Relaxed structures: Fm-3m ScSe(100) on P63/mmc BN(0001)

6 cells of ScSe(100) on 17 of BN(0001), with [01-3] along [7-5-20]; the film is strained by +4.8% and −1.4% in the plane and −0.2% along its normal. The learned potential PET-MAD placed the film on the substrate, for up to three pairs of terminations. DFT then relaxed up to 6 Å on each side of the interface, with the rest of the substrate held and the rest of the film rigid, and the same atoms of each slab alone.

The interface (102 B, 102 N, 30 Sc and 30 Se atoms), relaxed in r2SCAN+rVV10:
264
Lattice="-2.5023 8.6682 0 -8.758 -6.5011 0 0 0 44.8" pbc="T T F"
B -8.741 -5.056 6.764
N -8.742 -3.611 6.763
N -6.239 -3.611 6.763
B -7.49 -2.889 6.764
B -4.988 -2.889 6.764
N -9.993 -1.444 6.763
N -7.49 -1.444 6.763
N -4.988 -1.444 6.763
N -2.486 -1.444 6.763
B -8.741 -0.722 6.764
B -6.239 -0.722 6.764
B -3.737 -0.722 6.764
B -1.234 -0.722 6.764
N -8.741 0.723 6.763
N -6.239 0.723 6.763
N -3.737 0.723 6.763
N -1.235 0.723 6.763
B -9.992 1.445 6.764
B -7.49 1.445 6.764
B -4.988 1.445 6.764
B -2.486 1.445 6.764
N -9.993 2.89 6.763
N -7.49 2.89 6.763
N -4.988 2.89 6.763
N -2.486 2.89 6.763
B -8.741 3.612 6.764
B -6.239 3.612 6.764
B -3.737 3.612 6.764
B -1.234 3.612 6.764
N -6.239 5.057 6.763
N -3.737 5.057 6.763
B -4.988 5.779 6.764
B -2.486 5.779 6.764
N -2.486 7.224 6.763
N -8.768 -5.066 10.087
B -8.768 -3.621 10.087
B -6.265 -3.621 10.087
N -7.517 -2.899 10.087
N -5.014 -2.898 10.087
B -10.019 -1.454 10.087
B -7.516 -1.454 10.087
B -5.014 -1.454 10.087
B -2.512 -1.454 10.087
N -8.768 -0.731 10.087
N -6.265 -0.731 10.087
N -3.763 -0.731 10.087
N -1.261 -0.732 10.087
B -8.768 0.713 10.087
B -6.265 0.713 10.087
B -3.763 0.713 10.087
B -1.261 0.713 10.087
N -10.019 1.436 10.087
N -7.517 1.436 10.087
N -5.014 1.436 10.087
N -2.512 1.436 10.087
B -10.019 2.88 10.087
B -7.516 2.88 10.087
B -5.014 2.88 10.087
B -2.512 2.88 10.087
N -8.768 3.603 10.087
N -6.266 3.603 10.087
N -3.763 3.603 10.087
N -1.261 3.603 10.087
B -6.265 5.047 10.087
B -3.763 5.047 10.087
N -5.014 5.77 10.087
N -2.512 5.77 10.087
B -2.512 7.214 10.087
B -8.758 -5.056 13.455
N -8.758 -3.612 13.455
N -6.256 -3.612 13.455
B -7.507 -2.889 13.455
B -5.005 -2.889 13.455
N -10.009 -1.445 13.455
N -7.507 -1.445 13.455
N -5.005 -1.445 13.455
N -2.502 -1.445 13.455
B -8.758 -0.722 13.455
B -6.256 -0.722 13.455
B -3.753 -0.722 13.455
B -1.251 -0.722 13.455
N -8.758 0.722 13.455
N -6.256 0.722 13.455
N -3.753 0.722 13.455
N -1.251 0.722 13.455
B -10.009 1.445 13.455
B -7.507 1.445 13.455
B -5.005 1.445 13.455
B -2.502 1.445 13.455
N -10.009 2.889 13.455
N -7.507 2.889 13.455
N -5.005 2.889 13.455
N -2.502 2.889 13.455
B -8.758 3.612 13.455
B -6.256 3.612 13.455
B -3.753 3.612 13.455
B -1.251 3.612 13.455
N -6.256 5.056 13.455
N -3.753 5.056 13.455
B -5.005 5.779 13.455
B -2.502 5.779 13.455
N -2.502 7.223 13.455
N -8.758 -5.056 16.691
B -8.758 -3.612 16.691
B -6.256 -3.612 16.691
N -7.507 -2.889 16.691
N -5.005 -2.889 16.691
B -10.009 -1.445 16.691
B -7.507 -1.445 16.691
B -5.005 -1.445 16.691
B -2.502 -1.445 16.691
N -8.758 -0.722 16.691
N -6.256 -0.722 16.691
N -3.753 -0.722 16.691
N -1.251 -0.722 16.691
B -8.758 0.722 16.691
B -6.256 0.722 16.691
B -3.753 0.722 16.691
B -1.251 0.722 16.691
N -10.009 1.445 16.691
N -7.507 1.445 16.691
N -5.005 1.445 16.691
N -2.502 1.445 16.691
B -10.009 2.889 16.691
B -7.507 2.889 16.691
B -5.005 2.889 16.691
B -2.502 2.889 16.691
N -8.758 3.612 16.691
N -6.256 3.612 16.691
N -3.753 3.612 16.691
N -1.251 3.612 16.691
B -6.256 5.056 16.691
B -3.753 5.056 16.691
N -5.005 5.779 16.691
N -2.502 5.779 16.691
B -2.502 7.223 16.691
B -8.757 -5.06 20.018
N -8.757 -3.616 20.018
N -6.255 -3.616 20.018
B -7.506 -2.893 20.017
B -5.004 -2.893 20.017
N -10.008 -1.449 20.018
N -7.506 -1.449 20.016
N -5.003 -1.449 20.017
N -2.501 -1.449 20.019
B -8.757 -0.726 20.018
B -6.255 -0.727 20.017
B -3.752 -0.726 20.018
B -1.25 -0.727 20.018
N -8.757 0.718 20.018
N -6.255 0.718 20.018
N -3.753 0.718 20.018
N -1.25 0.718 20.019
B -10.008 1.441 20.018
B -7.506 1.441 20.018
B -5.004 1.441 20.017
B -2.501 1.44 20.019
N -10.008 2.886 20.017
N -7.506 2.885 20.017
N -5.004 2.886 20.018
N -2.501 2.885 20.019
B -8.757 3.608 20.018
B -6.255 3.608 20.018
B -3.752 3.608 20.019
B -1.25 3.608 20.017
N -6.255 5.052 20.018
N -3.752 5.052 20.02
B -5.004 5.775 20.019
B -2.501 5.775 20.02
N -2.501 7.22 20.019
N -8.759 -5.064 23.307
B -8.758 -3.621 23.328
B -6.259 -3.621 23.328
N -7.508 -2.897 23.322
B -10.011 -1.451 23.326
B -7.507 -1.452 23.322
B -5.006 -1.451 23.33
B -2.505 -1.452 23.347
N -8.759 -0.731 23.318
N -6.256 -0.73 23.311
N -3.755 -0.73 23.319
B -8.759 0.713 23.325
B -6.258 0.713 23.335
B -3.753 0.714 23.331
B -1.252 0.717 23.325
N -10.01 1.437 23.337
N -7.509 1.437 23.334
N -2.504 1.437 23.316
B -10.01 2.883 23.324
B -7.507 2.882 23.324
B -5.007 2.883 23.341
B -2.505 2.88 23.346
N -8.758 3.603 23.318
N -6.256 3.604 23.307
N -3.755 3.604 23.343
B -6.256 5.047 23.335
B -3.753 5.05 23.324
N -5.006 5.771 23.34
N -2.503 5.772 23.303
B -2.502 7.214 23.339
N -5.007 -2.898 23.354
N -1.253 -0.729 23.365
N -5.006 1.436 23.363
N -1.252 3.604 23.359
Se -7.811 -4.879 26.838
Se -3.435 -1.624 26.845
Se -7.189 -0.907 26.839
Se -2.809 2.34 26.846
Se -6.564 3.071 26.839
Se -2.181 6.312 26.839
Sc -5.619 -3.25 27.221
Sc -9.382 -2.536 27.224
Sc -1.239 -0.011 27.222
Sc -5.003 0.729 27.224
Sc -8.751 1.439 27.225
Sc -4.373 4.692 27.229
Sc -7.813 -4.88 29.619
Sc -3.433 -1.63 29.622
Sc -7.185 -0.907 29.62
Sc -2.807 2.342 29.623
Sc -6.56 3.065 29.619
Sc -2.183 6.315 29.618
Se -5.623 -3.256 29.811
Se -9.376 -2.532 29.812
Se -1.243 -0.004 29.811
Se -4.997 0.718 29.812
Se -8.751 1.44 29.813
Se -4.372 4.691 29.815
Se -7.812 -4.877 32.468
Sc -5.622 -3.251 32.468
Sc -9.376 -2.529 32.468
Se -3.433 -1.626 32.468
Se -7.186 -0.904 32.468
Sc -1.243 -0.001 32.468
Sc -4.997 0.722 32.468
Sc -8.75 1.444 32.468
Se -2.807 2.347 32.468
Se -6.561 3.069 32.468
Sc -4.371 4.695 32.468
Se -2.182 6.32 32.468
Se -5.625 -3.263 35.111
Se -9.378 -2.541 35.111
Se -1.246 -0.013 35.111
Se -4.999 0.709 35.111
Se -8.753 1.432 35.111
Se -4.374 4.682 35.111
Sc -7.813 -4.888 35.237
Sc -3.434 -1.638 35.237
Sc -7.188 -0.915 35.237
Sc -2.809 2.335 35.237
Sc -6.562 3.058 35.237
Sc -2.183 6.308 35.237
Sc -5.625 -3.262 37.671
Sc -9.378 -2.54 37.671
Sc -1.246 -0.012 37.671
Sc -4.999 0.711 37.671
Sc -8.753 1.433 37.671
Sc -4.374 4.684 37.671
Se -7.814 -4.889 38.005
Se -3.435 -1.639 38.005
Se -7.188 -0.916 38.005
Se -2.809 2.334 38.005
Se -6.563 3.057 38.005
Se -2.184 6.307 38.005

The strained slab of Fm-3m ScSe(100) alone (30 Sc and 30 Se atoms), relaxed in r2SCAN+rVV10:
60
Lattice="-2.5023 8.6682 0 -8.758 -6.5011 0 0 0 25.6" pbc="T T F"
Se -7.812 -4.871 7.165
Se -3.433 -1.62 7.165
Se -7.186 -0.898 7.165
Se -2.807 2.352 7.165
Se -6.561 3.075 7.165
Se -2.182 6.325 7.165
Sc -5.622 -3.245 7.57
Sc -9.376 -2.523 7.57
Sc -1.244 0.005 7.57
Sc -4.997 0.727 7.57
Sc -8.75 1.45 7.57
Sc -4.371 4.7 7.57
Sc -7.811 -4.87 9.952
Sc -3.432 -1.619 9.952
Sc -7.186 -0.897 9.952
Sc -2.807 2.354 9.952
Sc -6.56 3.076 9.952
Sc -2.181 6.327 9.952
Se -5.622 -3.244 10.152
Se -9.375 -2.522 10.152
Se -1.243 0.006 10.152
Se -4.996 0.729 10.152
Se -8.75 1.451 10.152
Se -4.371 4.702 10.152
Se -7.811 -4.862 12.804
Sc -5.621 -3.237 12.804
Sc -9.375 -2.515 12.804
Se -3.432 -1.612 12.804
Se -7.185 -0.889 12.804
Sc -1.242 0.014 12.804
Sc -4.996 0.736 12.804
Sc -8.749 1.458 12.804
Se -2.806 2.361 12.804
Se -6.56 3.084 12.804
Sc -4.37 4.709 12.804
Se -2.181 6.334 12.804
Se -5.624 -3.249 15.447
Se -9.377 -2.527 15.447
Se -1.245 0.001 15.447
Se -4.998 0.724 15.447
Se -8.752 1.446 15.447
Se -4.373 4.697 15.447
Sc -7.812 -4.874 15.573
Sc -3.433 -1.623 15.573
Sc -7.187 -0.901 15.573
Sc -2.808 2.35 15.573
Sc -6.561 3.072 15.573
Sc -2.182 6.322 15.573
Sc -5.624 -3.248 18.007
Sc -9.377 -2.526 18.007
Sc -1.245 0.003 18.007
Sc -4.998 0.725 18.007
Sc -8.752 1.447 18.007
Sc -4.373 4.698 18.007
Se -7.813 -4.875 18.341
Se -3.434 -1.624 18.341
Se -7.187 -0.902 18.341
Se -2.808 2.348 18.341
Se -6.562 3.071 18.341
Se -2.183 6.321 18.341
